Relaxed structures from a DFT study of an As vacancy near the interface of Al2O3 on cation-terminated In0.5Ga0.5As(001)

They can include metastable forms and reference structures, such as a clean host or a free molecule. Learned potentials proposed many of the starting structures, and made any amorphous part.

A periodic cell (Al58As47Ga28H2In28O98, charge +3), relaxed in HSE06:
261
Lattice="11.849 0 0 0 11.7451 0 0.4268 0.5867 31.418" pbc="T T T"
In 6.458 5.456 0.01
O 7.525 10.419 0.026
Ga 9.108 3.147 0.051
Ga 2.567 3.258 0.18
In 11.615 6.39 0.246
In 6.077 0.105 0.347
Ga 8.787 9.102 0.322
Ga 2.921 9.21 0.82
As 4.326 4.656 1.521
As 7.582 1.863 1.564
As 7.558 7.335 1.615
As 10.364 10.625 1.63
As 10.279 4.658 1.672
As 1.643 1.61 1.795
As 1.584 7.477 1.821
As 4.468 10.67 2.025
Ga 9.311 0.649 2.796
In 5.682 8.552 2.875
In 0.058 3.173 3.118
In 5.903 3.265 3.085
Ga 3.079 6.044 3.181
Ga 8.873 6.007 3.211
In 11.848 9.142 3.171
Ga 2.941 0.298 3.394
As 1.653 4.612 4.627
As 10.284 7.56 4.611
As 4.384 1.808 4.677
As 10.297 1.771 4.702
As 7.506 4.6 4.676
As 1.61 10.487 4.731
As 4.319 7.521 4.775
In 11.926 6.097 6.12
In 11.892 0.251 6.152
Ga 2.98 3.216 6.19
Ga 8.912 3.215 6.152
In 5.973 6.055 6.19
Ga 2.952 9.047 6.192
In 5.689 0.529 6.48
Ga 9.238 8.669 6.498
As 1.635 1.711 7.632
As 10.32 4.637 7.609
As 1.631 7.562 7.642
As 10.299 10.524 7.633
As 7.637 1.701 7.66
As 4.37 4.63 7.662
As 7.523 7.511 7.72
As 4.349 10.449 7.683
Ga 2.985 0.25 9.143
In 11.901 3.177 9.134
Ga 3.014 6.107 9.124
In 11.904 9.031 9.149
Ga 8.941 0.199 9.189
In 5.984 3.185 9.158
Ga 8.98 6.058 9.155
In 5.981 9.054 9.209
As 4.383 1.705 10.58
As 10.328 1.688 10.594
As 7.592 4.647 10.604
As 1.629 4.68 10.574
As 4.387 7.536 10.599
As 10.322 7.548 10.598
As 1.621 10.53 10.585
As 7.578 10.512 10.633
Ga 3.007 3.215 12.019
Ga 2.985 9.02 12.015
In 11.911 0.241 12.13
In 6.015 0.298 12.092
Ga 8.976 3.19 12.064
In 6.022 6.125 12.125
In 11.929 6.124 12.134
Ga 8.949 9.004 12.078
As 4.375 10.491 13.386
As 1.637 1.813 13.501
As 7.605 1.796 13.528
As 4.393 4.633 13.502
As 10.297 10.464 13.521
As 10.345 4.624 13.565
As 1.643 7.638 13.577
As 7.628 7.573 13.603
Ga 3.06 12.018 14.782
Ga 8.982 0.279 14.927
In 5.977 9.142 14.934
In 5.951 3.196 15.046
Ga 3.048 6.118 14.959
In 11.926 3.221 15.137
Ga 9.007 6.054 15.095
In 11.799 8.999 15.108
As 1.592 10.711 16.233
As 7.454 10.759 16.335
As 4.501 1.464 16.352
As 4.493 7.562 16.395
As 10.37 1.584 16.502
As 7.626 4.551 16.541
As 1.762 4.713 16.502
As 10.376 7.434 16.694
Ga 2.897 9.062 17.43
Ga 8.763 9.113 17.534
Ga 3.083 2.92 17.648
In 6.422 6.466 17.815
In 0.431 0.515 18.04
Ga 8.875 2.824 18.015
O 1.516 8.02 18.162
In 6.101 0.4 18.311
In 0.497 6.208 18.315
O 7.375 8.179 18.415
O 1.628 2.149 18.591
O 7.861 1.501 18.935
O 4.359 3.357 18.944
H 9.652 3.734 19.005
O 2.828 10.034 19.09
O 8.771 10.166 19.145
O 3.419 6.056 19.512
O 4.36 0.726 19.596
Al 1.36 8.995 19.605
O 5.75 10.283 19.678
O 0.763 4.662 19.764
Al 4.611 4.86 19.792
O 6.105 5.849 19.796
Al 7.237 9.321 19.783
O 11.514 9.364 19.855
O 11.674 11.788 19.951
Al 1.188 2.992 20.078
Al 10.214 10.668 20.146
Al 4.057 10.813 20.142
O 11.832 7 20.48
Al 4.409 2.273 20.576
Al 8.058 1.496 20.758
O 11.502 2.532 20.811
O 6.315 2.22 20.904
Al 3.152 6.849 20.992
O 2.309 8.349 20.951
O 9.616 0.519 21.125
O 2.643 2.974 21.087
Al 0.518 5.553 21.248
O 7.236 8.241 21.224
O 4.809 4.048 21.374
Al 6.25 6.736 21.358
Al 11.04 8.376 21.355
O 8.61 3.126 21.489
O 9.625 9.594 21.459
Al 11.457 0.879 21.628
O 3.224 10.659 21.79
Al 10.339 3.318 21.928
Al 6.756 3.717 21.896
O 7.393 11.951 21.931
O 2.18 5.701 21.992
O 4.607 6.971 21.985
O 4.344 1.23 22.167
O 11.019 4.937 22.225
O 1.283 0.961 22.375
Al 3.125 4.12 22.432
O 6.997 5.468 22.352
O 9.928 7.422 22.481
Al 8.53 8.588 22.53
O 0.385 9.083 22.527
Al 2.201 9.287 22.46
Al 6.029 1.131 22.585
Al 9.027 11.499 22.809
Al 2.906 12.148 22.803
O 10.907 11.48 23.046
O 11.048 2.349 23.239
O 6.577 2.732 23.35
Al 10.357 6.057 23.474
O 1.654 3.784 23.6
O 2.94 8.145 23.626
O 4.218 4.815 23.676
O 8.593 9.987 23.717
Al 1.072 2.101 23.77
Al 3.865 6.613 23.768
Al 11.86 10.259 23.81
O 7.646 7.713 23.883
O 8.878 1.175 23.962
Al 7.403 5.993 24.02
O 1.843 10.375 24.056
O 9.041 5.192 24.242
O 2.824 1.347 24.336
O 6.196 0.503 24.359
O 11.821 6.406 24.424
Al 7.375 1.803 24.581
Al 1.24 5.145 24.705
O 5.294 6.832 24.787
Al 10.355 1.684 24.88
Al 2.468 9.033 25.078
Al 8.239 8.962 25.148
O 12.129 1.498 25.228
Al 5.094 4.794 25.227
O 6.869 4.838 25.245
O 2.693 5.961 25.242
O 11.084 9.577 25.236
O 6.414 9.598 25.474
O 9.536 7.585 25.587
Al 8.584 4.142 25.699
Al 11.485 7.807 25.694
Al 3.697 1.589 25.847
O 10.266 3.353 25.773
Al 6.067 11.288 25.819
Al 5.463 8.19 25.917
O 4.621 3.162 25.962
O 7.85 2.525 26.073
O 1.329 8.359 26.207
O 3.803 8.845 26.198
O 9.793 0.496 26.289
O 1.064 4.37 26.302
O 4.591 11.94 26.529
Al 10.373 10.51 26.7
Al 0.762 1.093 26.833
O 8.696 9.684 26.78
O 4.595 5.474 26.94
Al 2.681 5.177 26.965
Al 9.492 6.623 27.049
O 11.245 6.586 27.028
O 12.149 11.212 27.049
O 2.404 1.592 27.103
Al 11.459 3.671 27.055
O 6.669 7.558 27.155
O 6.929 12.055 27.203
Al 8.468 1.239 27.344
O 8.8 5.032 27.252
Al 2.693 8.186 27.581
Al 4.872 3.787 27.712
O 11.566 2.089 27.884
O 2.06 6.523 27.969
Al 5.672 6.397 28.146
Al 7.885 8.739 28.116
O 3.113 3.915 28.198
O 10.979 9.401 28.193
Al 5.386 0.582 28.283
Al 0.405 6.189 28.374
O 4.31 7.76 28.389
O 4.899 2.248 28.48
O 8.875 2.633 28.532
O 6.332 4.659 28.46
O 9.043 7.407 28.519
O 11.775 4.514 28.65
Al 0.441 10.455 28.595
Al 3.072 2.077 28.721
Al 8.06 4.195 28.681
O 2.048 9.602 28.675
O 6.542 9.717 28.846
O 9.12 11.991 28.827
O 3.724 12.004 29.098
Al 10.44 1.418 29.165
Al 10.278 8.369 29.473
Al 5.347 8.612 29.519
Al 7.818 10.993 29.617
O 11.663 7.133 29.665
O 8.812 9.461 29.721
Al 3.102 10.557 29.73
O 11.723 11.794 29.681
O 6.189 7.072 29.814
O 6.44 12.179 29.751
O 1.74 2.197 29.932
Al 0.582 3.536 29.977
O 8.321 4.714 30.414
O 10.858 2.677 30.548
O 4.272 9.486 30.582
H 4.115 3.301 30.662
O 1.401 4.664 31.075
O 2.193 10.84 31.218
O 10.632 8.601 31.259
In 0.853 0.697 31.409

A periodic cell (Al58As47Ga28H2In28O98, charge +2, net moment 1 μB), relaxed in HSE06:
261
Lattice="11.849 0 0 0 11.7451 0 0.4268 0.5867 31.418" pbc="T T T"
In 0.427 0.117 0.009
In 6.46 5.502 0.045
O 7.552 10.428 0.025
Ga 9.099 3.157 0.068
Ga 2.575 3.279 0.208
In 11.59 6.426 0.265
In 6.095 0.107 0.366
Ga 8.801 9.129 0.413
Ga 2.92 9.212 0.833
As 4.333 4.668 1.534
As 7.581 1.874 1.585
As 10.267 4.678 1.68
As 7.537 7.391 1.686
As 10.376 10.646 1.675
As 1.638 1.627 1.806
As 1.576 7.488 1.834
As 4.447 10.69 2.014
Ga 9.281 0.646 2.85
In 5.761 8.711 3.037
In 0.057 3.197 3.125
In 5.868 3.243 3.119
Ga 8.864 6.024 3.234
Ga 3.087 6.058 3.189
In 11.857 9.15 3.213
Ga 2.968 0.344 3.408
As 1.684 4.599 4.638
As 10.278 7.568 4.63
As 4.46 1.736 4.74
As 10.311 1.79 4.713
As 7.51 4.584 4.682
As 1.646 10.494 4.739
As 4.317 7.529 4.788
In 11.899 0.242 6.143
In 11.929 6.088 6.116
In 6.063 11.831 6.054
Ga 3.031 3.169 6.188
Ga 8.892 3.18 6.187
In 5.977 6.054 6.185
Ga 2.98 9.055 6.235
Ga 9.16 8.736 6.452
As 7.574 1.627 7.591
As 1.64 1.707 7.626
As 10.317 4.633 7.603
As 1.627 7.554 7.641
As 4.407 10.505 7.621
As 10.301 10.524 7.628
As 4.374 4.625 7.658
As 7.519 7.513 7.719
Ga 3.025 0.245 9.092
Ga 8.926 0.227 9.137
In 5.981 3.123 9.09
In 11.899 3.171 9.118
Ga 3.015 6.101 9.115
Ga 8.974 6.053 9.141
In 11.898 9.026 9.134
In 5.948 9.066 9.169
As 4.386 1.695 10.57
As 10.326 1.679 10.58
As 7.58 4.61 10.563
As 1.631 4.669 10.568
As 4.39 7.53 10.59
As 10.318 7.542 10.59
As 1.643 10.525 10.551
As 7.582 10.505 10.596
Ga 3.011 3.202 12.005
Ga 8.973 3.182 12.038
Ga 2.985 9.014 11.995
In 11.922 0.227 12.093
In 6.024 0.28 12.062
In 6.03 6.101 12.087
In 11.928 6.117 12.116
Ga 8.941 9.005 12.052
As 4.378 10.484 13.375
As 1.637 1.798 13.489
As 7.606 1.784 13.513
As 4.397 4.627 13.491
As 10.301 10.46 13.501
As 10.342 4.616 13.551
As 1.645 7.631 13.567
As 7.626 7.559 13.581
Ga 3.062 12.006 14.771
Ga 3.051 6.111 14.945
In 5.979 9.127 14.913
Ga 8.984 12.015 14.909
In 5.955 3.186 15.028
In 11.925 3.209 15.115
Ga 9.006 6.048 15.077
In 11.799 8.994 15.087
As 1.59 10.705 16.229
As 4.5 1.461 16.347
As 7.456 10.747 16.323
As 4.493 7.557 16.39
As 10.367 1.579 16.494
As 7.625 4.545 16.534
As 1.761 4.704 16.489
As 10.377 7.428 16.683
Ga 2.896 9.057 17.426
Ga 8.765 9.107 17.527
Ga 3.083 2.918 17.644
In 6.422 6.461 17.808
In 0.428 0.514 18.032
Ga 8.872 2.82 18.006
O 1.52 8.012 18.166
In 6.101 0.395 18.296
In 0.498 6.201 18.3
O 7.38 8.171 18.415
O 1.628 2.147 18.593
O 7.857 1.498 18.933
O 4.355 3.355 18.947
H 9.65 3.722 19.004
O 2.83 10.028 19.092
O 8.773 10.161 19.142
O 3.416 6.053 19.517
O 4.364 0.722 19.599
Al 1.362 8.989 19.607
O 5.751 10.276 19.677
O 0.758 4.662 19.763
Al 4.61 4.858 19.794
O 6.103 5.848 19.796
Al 7.239 9.316 19.779
O 11.519 9.367 19.86
O 11.671 11.791 19.947
Al 1.187 2.993 20.077
Al 10.215 10.666 20.145
Al 4.059 10.809 20.141
O 11.835 7.003 20.485
Al 4.409 2.271 20.577
Al 8.055 1.496 20.756
O 11.503 2.533 20.816
O 6.315 2.223 20.906
Al 3.15 6.847 20.996
O 2.311 8.349 20.956
O 9.614 0.518 21.124
O 2.641 2.975 21.089
Al 0.514 5.554 21.247
O 7.236 8.239 21.223
O 4.806 4.048 21.377
Al 6.248 6.735 21.358
Al 11.041 8.377 21.358
O 8.61 3.126 21.491
O 9.625 9.591 21.457
Al 11.458 0.876 21.626
O 3.225 10.659 21.793
Al 10.338 3.318 21.934
Al 6.756 3.716 21.9
O 7.391 11.952 21.931
O 2.177 5.699 21.994
O 4.606 6.971 21.988
O 4.344 1.232 22.17
O 11.017 4.939 22.227
O 1.283 0.96 22.378
Al 3.123 4.12 22.436
O 6.996 5.467 22.354
O 9.929 7.422 22.483
Al 8.53 8.587 22.53
O 0.386 9.083 22.532
Al 2.201 9.288 22.464
Al 6.029 1.131 22.59
Al 9.026 11.501 22.809
Al 2.907 12.149 22.808
O 10.908 11.477 23.041
O 11.047 2.351 23.245
O 6.577 2.731 23.353
Al 10.355 6.058 23.48
O 1.654 3.783 23.605
O 2.939 8.147 23.631
O 4.216 4.816 23.68
O 8.591 9.987 23.714
Al 1.07 2.1 23.775
Al 3.863 6.614 23.776
Al 11.859 10.261 23.814
O 7.645 7.713 23.882
O 8.88 1.176 23.961
Al 7.4 5.994 24.022
O 1.843 10.377 24.059
O 9.038 5.192 24.243
O 2.825 1.347 24.341
O 6.198 0.502 24.362
O 11.82 6.405 24.428
Al 7.378 1.802 24.584
Al 1.238 5.143 24.713
O 5.291 6.837 24.791
Al 10.353 1.688 24.89
Al 2.466 9.034 25.084
Al 8.236 8.964 25.148
O 12.127 1.493 25.231
Al 5.09 4.797 25.236
O 6.865 4.84 25.247
O 2.69 5.962 25.247
O 11.083 9.581 25.24
O 6.409 9.599 25.471
O 9.538 7.584 25.583
Al 8.582 4.145 25.706
Al 11.482 7.809 25.701
O 10.267 3.359 25.777
Al 6.068 11.29 25.828
Al 3.696 1.589 25.857
Al 5.46 8.192 25.925
O 4.62 3.163 25.966
O 7.853 2.528 26.072
O 1.326 8.361 26.21
O 3.799 8.846 26.205
O 9.788 0.5 26.289
O 1.063 4.368 26.308
O 4.59 11.939 26.532
Al 10.367 10.515 26.708
Al 0.758 1.098 26.841
O 8.691 9.686 26.773
O 4.591 5.477 26.945
Al 2.675 5.18 26.976
O 11.244 6.588 27.035
O 2.401 1.594 27.108
Al 11.455 3.679 27.067
Al 9.489 6.627 27.051
O 12.144 11.217 27.059
O 6.662 7.559 27.157
O 6.929 12.065 27.205
O 8.797 5.035 27.256
Al 8.469 1.249 27.354
Al 2.688 8.189 27.592
Al 4.87 3.789 27.72
O 11.555 2.093 27.885
O 2.049 6.528 27.976
Al 7.876 8.751 28.127
O 3.112 3.917 28.202
Al 5.67 6.401 28.157
O 10.97 9.408 28.196
Al 5.389 0.578 28.299
Al 0.394 6.201 28.394
O 4.303 7.756 28.397
O 4.897 2.247 28.48
O 8.864 2.646 28.537
O 6.328 4.665 28.463
O 9.034 7.406 28.515
Al 0.432 10.461 28.607
Al 3.069 2.079 28.731
Al 8.057 4.21 28.698
O 11.776 4.52 28.66
O 2.041 9.606 28.68
O 6.509 9.735 28.825
O 9.125 12.002 28.829
O 3.724 12.004 29.104
Al 10.445 1.424 29.181
Al 10.248 8.388 29.478
Al 5.34 8.62 29.522
Al 7.825 10.996 29.624
O 11.644 7.15 29.678
O 8.776 9.459 29.684
Al 3.096 10.56 29.741
O 11.719 11.8 29.694
O 6.193 7.086 29.82
O 6.449 12.184 29.763
O 1.728 2.194 29.926
Al 0.584 3.544 29.995
O 8.316 4.733 30.428
O 10.854 2.688 30.554
O 4.26 9.484 30.586
H 4.096 3.302 30.667
O 1.408 4.673 31.08
O 2.184 10.841 31.224
O 10.607 8.634 31.252

A periodic cell (Al58As47Ga28H2In28O98, charge +2, net moment 1 μB), relaxed in HSE06:
261
Lattice="11.849 0 0 0 11.7451 0 0.4268 0.5867 31.418" pbc="T T T"
In 0.522 0.137 0.001
Ga 9.13 3.201 0.014
In 6.511 5.638 0.005
O 7.857 10.6 0.1
Ga 2.654 3.294 0.181
In 11.449 6.625 0.251
In 6.138 0.042 0.434
Ga 2.959 9.177 0.842
Ga 8.91 9.253 0.793
As 4.394 4.728 1.509
As 7.624 1.894 1.555
As 10.278 4.735 1.643
As 1.685 1.666 1.808
As 1.554 7.497 1.827
As 7.495 7.5 1.802
As 10.549 10.729 1.829
As 4.487 10.626 2.05
Ga 9.323 0.727 2.869
In 0.095 3.265 3.082
In 5.949 3.307 3.074
Ga 3.124 6.092 3.158
Ga 8.876 6.067 3.214
In 0.115 9.145 3.326
Ga 3.006 0.334 3.359
In 6.045 9.004 3.432
As 1.713 4.637 4.627
As 10.319 7.557 4.645
As 4.453 1.813 4.665
As 10.361 1.866 4.719
As 7.533 4.636 4.692
As 4.336 7.571 4.759
As 1.719 10.541 4.797
In 11.912 0.276 6.145
In 0.108 6.087 6.133
Ga 3.026 3.199 6.18
Ga 8.923 3.237 6.171
In 5.948 6.08 6.174
Ga 3.005 9.025 6.24
In 5.832 0.349 6.289
Ga 9.178 8.714 6.443
As 1.661 1.722 7.634
As 7.632 1.669 7.612
As 10.338 4.648 7.626
As 10.303 10.532 7.604
As 4.385 4.628 7.662
As 7.526 7.509 7.713
As 1.638 7.562 7.665
As 4.396 10.465 7.686
Ga 3.017 0.256 9.125
In 5.995 3.152 9.114
In 11.919 3.179 9.133
Ga 3.028 6.103 9.125
Ga 8.986 6.069 9.148
In 11.895 9.04 9.131
Ga 8.954 0.211 9.153
In 6.001 9.053 9.203
As 4.399 1.705 10.578
As 10.339 1.684 10.584
As 7.596 4.628 10.576
As 1.644 4.678 10.581
As 4.403 7.534 10.597
As 10.327 7.555 10.597
As 1.636 10.529 10.562
As 7.603 10.517 10.62
Ga 3.021 3.208 12.017
Ga 8.984 3.187 12.046
Ga 2.991 9.016 11.999
In 11.925 0.233 12.11
In 6.03 0.288 12.077
In 6.036 6.107 12.105
In 11.935 6.124 12.123
Ga 8.957 9.008 12.071
As 4.382 10.486 13.374
As 1.644 1.805 13.495
As 7.615 1.791 13.518
As 4.405 4.628 13.501
As 10.311 10.462 13.515
As 10.351 4.62 13.554
As 1.653 7.634 13.57
As 7.636 7.562 13.589
Ga 3.067 12.009 14.774
In 5.982 9.128 14.915
Ga 8.987 12.017 14.914
In 5.961 3.185 15.039
Ga 3.052 6.109 14.952
In 11.928 3.213 15.125
Ga 9.016 6.05 15.086
In 11.807 8.991 15.099
As 1.6 10.703 16.229
As 4.503 1.458 16.348
As 7.453 10.752 16.317
As 4.5 7.552 16.386
As 10.369 1.578 16.497
As 7.635 4.542 16.535
As 1.764 4.704 16.497
As 10.387 7.425 16.687
Ga 2.908 9.053 17.421
Ga 8.765 9.103 17.508
Ga 3.079 2.908 17.646
In 6.422 6.448 17.809
In 0.426 0.502 18.03
Ga 8.872 2.812 18.014
O 1.528 8.01 18.154
In 6.097 0.389 18.304
In 0.515 6.196 18.322
O 7.379 8.167 18.39
O 1.622 2.134 18.587
O 7.852 1.492 18.931
O 4.349 3.343 18.944
H 9.649 3.716 19.01
O 2.842 10.02 19.087
O 8.771 10.161 19.116
O 3.388 6.032 19.513
O 4.359 0.712 19.598
Al 1.374 8.99 19.595
O 5.757 10.274 19.666
O 0.748 4.636 19.764
Al 4.591 4.846 19.795
O 6.081 5.839 19.787
Al 7.242 9.305 19.76
O 11.53 9.353 19.84
O 11.667 11.778 19.942
Al 1.178 2.969 20.078
Al 10.213 10.649 20.13
Al 4.064 10.8 20.146
O 11.826 6.973 20.462
Al 4.406 2.257 20.582
Al 8.042 1.486 20.756
O 11.493 2.512 20.816
O 6.305 2.218 20.901
O 2.3 8.332 20.948
Al 3.129 6.825 20.997
O 9.602 0.498 21.115
O 2.631 2.946 21.088
Al 0.495 5.528 21.248
O 7.224 8.22 21.192
Al 11.041 8.354 21.334
O 4.785 4.033 21.376
Al 6.23 6.722 21.354
O 9.621 9.546 21.405
O 8.602 3.109 21.492
Al 11.452 0.858 21.627
O 3.222 10.635 21.791
Al 10.329 3.299 21.936
Al 6.746 3.701 21.904
O 7.38 11.948 21.932
O 2.156 5.676 21.992
O 4.586 6.941 21.98
O 4.341 1.206 22.171
O 10.998 4.921 22.229
O 6.969 5.45 22.346
O 1.28 0.938 22.38
Al 3.105 4.096 22.433
O 9.931 7.402 22.463
Al 8.529 8.563 22.489
O 0.375 9.062 22.519
Al 2.191 9.264 22.462
Al 6.02 1.11 22.612
Al 9.014 11.508 22.806
Al 2.904 12.12 22.811
O 10.898 11.454 23.021
O 11.043 2.333 23.244
O 6.563 2.713 23.356
Al 10.324 6.045 23.48
O 1.643 3.762 23.605
O 2.92 8.115 23.625
O 4.191 4.775 23.689
O 8.587 9.974 23.66
Al 1.073 2.077 23.777
Al 3.844 6.578 23.787
O 7.633 7.702 23.83
Al 11.844 10.238 23.803
O 8.876 1.176 23.959
Al 7.332 5.996 24.025
O 1.828 10.344 24.055
O 8.996 5.192 24.233
O 6.205 0.486 24.385
O 2.831 1.299 24.351
O 11.793 6.377 24.434
Al 7.372 1.796 24.596
Al 1.226 5.126 24.716
O 5.302 6.818 24.743
Al 10.349 1.699 24.893
Al 2.439 8.995 25.083
Al 8.212 8.957 25.087
O 12.125 1.486 25.23
Al 5.073 4.704 25.233
O 6.839 4.81 25.238
O 2.67 5.955 25.25
O 11.065 9.576 25.233
O 6.392 9.568 25.404
O 9.51 7.587 25.54
Al 8.571 4.16 25.699
Al 11.443 7.79 25.686
O 10.266 3.374 25.782
Al 3.73 1.499 25.865
Al 5.43 8.177 25.883
Al 6.115 11.251 25.857
O 4.65 3.071 25.962
O 7.863 2.54 26.066
O 1.286 8.335 26.208
O 3.765 8.785 26.207
O 9.792 0.524 26.284
O 1.065 4.338 26.305
O 4.62 11.854 26.551
O 8.635 9.717 26.688
Al 10.326 10.526 26.684
Al 0.775 1.08 26.828
O 4.564 5.393 26.911
Al 2.651 5.136 27.003
O 11.172 6.603 27.043
Al 9.411 6.676 27.037
O 2.431 1.516 27.112
Al 11.452 3.693 27.073
O 6.598 7.502 27.09
O 12.131 11.209 27.056
O 8.758 5.066 27.24
O 6.984 12.072 27.218
Al 8.495 1.303 27.355
Al 2.637 8.124 27.581
Al 4.882 3.701 27.719
O 11.602 2.107 27.878
O 1.961 6.481 27.98
Al 7.675 8.851 28.021
Al 5.624 6.358 28.119
O 3.128 3.843 28.205
O 10.86 9.485 28.215
Al 5.437 12.164 28.333
Al 12.148 6.239 28.425
O 4.199 7.601 28.404
O 4.941 2.14 28.474
O 8.85 2.695 28.538
O 6.298 4.641 28.468
O 8.901 7.481 28.457
O 6.13 9.734 28.477
Al 0.399 10.448 28.602
Al 3.115 1.99 28.729
Al 8.039 4.246 28.688
O 11.771 4.532 28.673
O 1.994 9.561 28.688
O 9.246 12.081 28.826
O 3.743 11.939 29.141
Al 10.564 1.449 29.2
Al 10.028 8.491 29.441
Al 5.233 8.589 29.421
O 8.485 9.516 29.519
O 11.488 7.216 29.672
Al 3.068 10.502 29.747
Al 8.061 11.168 29.737
O 11.775 11.806 29.714
O 6.192 7.124 29.759
O 6.523 12.069 29.827
O 1.769 2.169 29.92
Al 0.659 3.558 29.977
O 8.337 4.796 30.41
O 10.911 2.713 30.552
O 4.219 9.408 30.583
H 4.185 3.27 30.684
O 1.488 4.651 31.07
O 10.437 8.776 31.197
O 2.201 10.814 31.254
